Relaxed surfaces of HfO2 (C2/m)

Miller indices refer to the conventional cell with roughly a = 13.0 Å, b = 4.0 Å, c = 7.0 Å, beta = 107.0°. A slab's termination, or an adsorbate's site, needn't be the most stable one. Unless it was free, the lattice is the bulk crystal's, which may come from another functional.

A (110) slab (12 Hf and 24 O atoms), relaxed in r2SCAN:
36
Lattice="6.859 0 0 -1.9743 6.7103 0 0 0 25.2533" pbc="T T F"
O 1.212 4.73 7.481
O 3.089 2.509 8.009
O 5.257 0.052 8.1
Hf 3.037 4.782 8.16
O 5.051 4.138 8.33
Hf 4.987 1.932 8.639
Hf -0.006 4.699 9.046
O 0.061 2.474 9.116
O -0.232 6.661 9.264
Hf 1.929 1.827 9.544
O 2.169 4.36 9.886
O 4.028 1.715 10.314
O -0.113 4.494 11.178
O 1.788 2.121 11.633
Hf 1.876 4.514 11.931
O 2.088 6.378 12.297
Hf 3.85 1.621 12.387
O 3.749 3.85 12.375
O 5.706 2.186 12.878
Hf -1.255 4.415 12.866
O -1.467 6.369 12.957
Hf 0.72 1.523 13.323
O 0.808 3.916 13.62
O 2.708 1.542 14.075
O 5.427 4.322 14.94
O 0.426 1.677 15.367
Hf 0.666 4.21 15.709
O 0.853 6.086 15.989
O 2.534 3.563 16.137
Hf 2.601 1.338 16.207
Hf 4.468 4.105 16.614
O 4.403 1.899 16.924
Hf 6.417 1.254 17.093
O -0.494 3.528 17.244
O 4.197 5.984 17.153
O 1.383 1.307 17.772

A (100) slab (8 Hf and 16 O atoms), relaxed in r2SCAN:
24
Lattice="3.9627 0 0 0 6.9947 0 0 0 26.0662" pbc="T T F"
O 0 0.181 7.618
O 0 3.378 8.056
Hf 0 5.383 8.401
O 1.981 5.363 8.889
Hf 0 1.669 8.952
O 1.981 1.399 9.659
O 0 6.348 10.267
Hf 1.981 6.186 10.852
O 0 2.406 11.016
Hf 1.981 2.508 11.622
O 1.981 4.476 11.654
O 1.981 0.504 12.373
O 1.981 2.619 13.694
Hf 1.981 0.614 14.445
O 1.981 5.642 14.412
O 0 0.716 15.05
Hf 1.981 3.931 15.214
O 0 3.77 15.799
O 1.981 1.723 16.408
Hf 0 1.454 17.115
O 1.981 4.755 17.178
Hf 0 4.735 17.665
O 0 6.739 18.011
O 0 2.941 18.448

A (111) slab (16 Hf and 32 O atoms), relaxed in r2SCAN:
48
Lattice="6.859 0 0 -0.8296 7.9963 0 0 0 28.6305" pbc="T T F"
O 2.49 6.504 7.484
O 6.142 6.13 8.135
Hf 4.278 6.871 8.282
O 5.22 0.748 8.774
Hf 1.105 6.235 8.898
O 3.528 6.027 9.826
O 0.963 7.895 9.855
O 3.114 2.684 10.048
Hf 4.988 1.888 10.348
O 1.153 4.89 10.47
O 0.081 2.098 10.929
Hf 1.95 1.382 11.095
O 5.078 3.862 11.224
Hf 3.176 4.636 11.187
O 4.047 0.783 11.648
Hf 0.04 4.045 12.046
O 2.065 3.284 12.447
O 3.259 5.939 12.633
O 1.792 0.529 13.019
O -0.213 5.715 13.05
Hf 3.048 7.705 13.425
O -0.13 2.836 13.718
O 5.714 0.014 14.15
Hf -0.111 7.219 14.247
Hf 1.877 2.526 14.384
O 3.74 1.735 14.48
O 1.895 6.909 14.913
Hf 5.577 2.04 15.206
O 0.803 1.22 15.611
O 1.979 4.03 15.58
O 5.365 3.806 15.998
O -0.299 6.461 16.183
Hf 1.726 5.7 16.584
O 5.407 0.965 16.982
Hf 5.449 5.109 17.443
O 3.547 5.883 17.407
Hf 0.645 0.367 17.536
O 1.684 7.647 17.702
O 0.613 4.855 18.16
Hf 3.636 7.857 18.282
O 5.511 7.061 18.583
O 0.803 1.85 18.775
O 5.097 3.718 18.805
Hf 0.661 3.509 19.732
O 4.235 1.001 19.857
Hf 4.347 2.874 20.349
O 2.483 3.615 20.496
O 6.135 3.241 21.146

A (40-1) slab (16 Hf and 32 O atoms), relaxed in r2SCAN:
48
Lattice="3.9627 0 0 1.9814 13.5889 0 0 0 27.0526" pbc="T T F"
O 1.981 3.812 7.474
O 3.963 6.016 7.488
Hf 1.981 5.814 7.94
O 3.963 10.406 8.345
O 1.981 7.897 8.508
O 1.981 0.808 8.555
Hf 1.981 9.715 8.832
Hf 3.963 12.534 8.925
Hf 1.981 2.809 9.061
O 1.981 12.095 9.14
O 3.963 2.647 9.727
O 1.981 4.976 9.791
O 1.981 9.902 10.808
O 3.963 12.197 10.898
O 1.981 2.825 11.505
Hf 1.981 12.069 11.489
Hf 3.963 2.325 11.786
Hf 1.981 5.16 11.767
O 3.963 0.384 11.862
O 1.981 7.077 11.972
O 3.963 4.651 12.189
Hf 1.981 8.916 12.616
O 3.963 8.867 13.144
O 1.981 11.099 13.182
O 3.963 2.49 13.87
O 1.981 4.722 13.908
Hf 3.963 4.673 14.437
O 1.981 8.938 14.864
O 3.963 6.512 15.08
O 1.981 13.205 15.19
Hf 3.963 8.429 15.285
Hf 1.981 11.264 15.267
O 3.963 10.764 15.548
Hf 3.963 1.52 15.564
O 1.981 1.391 16.154
O 3.963 3.687 16.244
O 3.963 8.612 17.261
O 1.981 10.942 17.325
O 3.963 1.494 17.913
Hf 3.963 10.78 17.991
Hf 1.981 1.055 18.128
Hf 3.963 3.874 18.22
O 3.963 5.691 18.545
O 3.963 12.781 18.497
O 1.981 3.183 18.707
Hf 3.963 7.775 19.113
O 1.981 7.573 19.565
O 3.963 9.777 19.579

A (51-1) slab (20 Hf and 40 O atoms), relaxed in r2SCAN:
60
Lattice="8.0393 0 0 -1.4715 9.9061 0 0 0 25.5615" pbc="T T F"
O 5.434 1.361 7.313
O 2.213 3.556 7.574
Hf 4.022 2.603 7.953
O 7.101 5.954 8.059
Hf 0.796 4.81 8.202
O 5.128 4.006 8.52
O 3.348 8.514 8.501
O 6.225 9.073 8.531
Hf 5.922 0.155 8.831
O 1.481 6.503 8.812
Hf -0.458 7.753 8.953
O 4.006 1.395 9.472
O -0.059 4.021 9.722
Hf 5.93 5.161 9.892
Hf 2.836 7.428 10.086
O 4.3 6.172 10.202
O 0.807 8.752 10.234
O 6.735 1.131 10.547
O 7.019 6.859 10.597
O 1.516 1.774 10.942
Hf 3.043 0.602 11.05
O 3.441 9.163 11.038
Hf -0.185 2.69 11.249
O 5.997 3.924 11.471
O 1.761 6.716 11.806
Hf -0.07 7.88 12.219
Hf 6.208 0.084 12.361
O 4.259 1.529 12.489
O 6.256 8.83 12.468
O 0.691 3.865 12.745
O 1.037 9.475 12.817
O 6.979 1.905 13.072
O 3.511 4.51 13.093
Hf 5.03 3.35 13.201
Hf 1.798 5.46 13.342
O -0.033 6.623 13.756
O 3.77 9.416 14.091
Hf 3.384 0.744 14.313
Hf 0.156 2.831 14.512
O 6.325 4.177 14.523
O 1.682 1.66 14.619
O 4.503 2.303 15.015
O 2.748 6.481 14.964
O 0.92 4.588 15.327
O 5.467 7.168 15.36
Hf 6.931 5.911 15.476
Hf 3.837 8.179 15.669
O 1.787 9.319 15.84
O 7.232 2.039 16.09
Hf 2.185 5.587 16.609
Hf 5.316 3.279 16.731
O 0.246 6.837 16.75
O 3.541 4.267 17.031
O 4.639 9.334 17.041
O 6.418 4.826 17.06
Hf 0.932 8.53 17.36
O 2.665 7.386 17.503
Hf 7.216 0.831 17.609
O -0.486 9.784 17.988
O 5.804 2.073 18.248

A (51-2) slab (24 Hf and 48 O atoms), relaxed in r2SCAN:
72
Lattice="8.2999 0 0 2.3712 10.3013 0 0 0 27.1585" pbc="T T F"
O 9.244 4.575 7.192
O 0.821 1.662 7.406
O 2.64 8.982 7.828
Hf 7.975 5.808 7.984
Hf 7.863 0.394 8.324
O 5.549 9.073 8.377
O 6.407 4.894 8.538
O 5.951 0.098 8.609
Hf 1.215 3.126 8.563
O 8.098 7.5 9.026
Hf 3.858 8.594 9.369
O 7.854 2.405 9.55
Hf 7.051 9.238 9.591
O 8.799 5.014 9.66
O 0.653 0.006 10.03
O 2.225 2.506 10.248
O 2.617 7.214 10.171
Hf 6.783 4.047 10.356
O 5.102 3.264 10.79
Hf 9.16 6.772 10.77
O 5.385 8.273 10.776
O 4.506 0.398 11.101
Hf 0.452 1.554 11.442
O 8.066 8.353 11.53
Hf 3.686 2.198 11.633
O 6.964 5.722 11.562
O 8.031 3.369 11.961
O 7.321 0.573 12.319
Hf 5.925 7.303 12.403
O 9.596 5.86 12.496
O 1.997 1.201 12.645
Hf 8.027 10.012 12.759
O 4.285 6.477 12.924
O 3.502 3.648 13.11
Hf 7.848 4.839 13.42
O 4.559 1.302 13.558
O 6.113 8.999 13.6
Hf 2.824 5.462 13.738
O 7.169 6.653 14.049
O 6.386 3.825 14.234
Hf 2.645 0.289 14.399
O 8.674 9.1 14.513
O 1.075 4.442 14.663
Hf 4.746 2.998 14.756
O 3.351 9.728 14.839
O 2.64 6.932 15.197
Hf 6.985 8.103 15.526
O 2.605 1.948 15.628
O 3.707 4.579 15.596
Hf 10.219 8.748 15.716
O 6.165 9.903 16.057
O 5.286 2.028 16.383
Hf 1.511 3.53 16.388
O 5.569 7.038 16.368
Hf 3.889 6.254 16.802
O 8.446 7.795 16.911
O 8.054 3.087 16.987
O 10.018 10.295 17.128
O 1.872 5.287 17.498
Hf 3.62 1.063 17.568
O 2.817 7.896 17.609
Hf 6.813 1.707 17.79
O 2.573 2.802 18.132
O 4.72 10.203 18.55
O 4.264 5.407 18.62
Hf 9.456 7.176 18.595
O 5.122 1.228 18.781
Hf 2.808 9.907 18.834
Hf 2.696 4.493 19.175
O 8.031 1.319 19.331
O 9.85 8.639 19.752
O 1.427 5.726 19.967
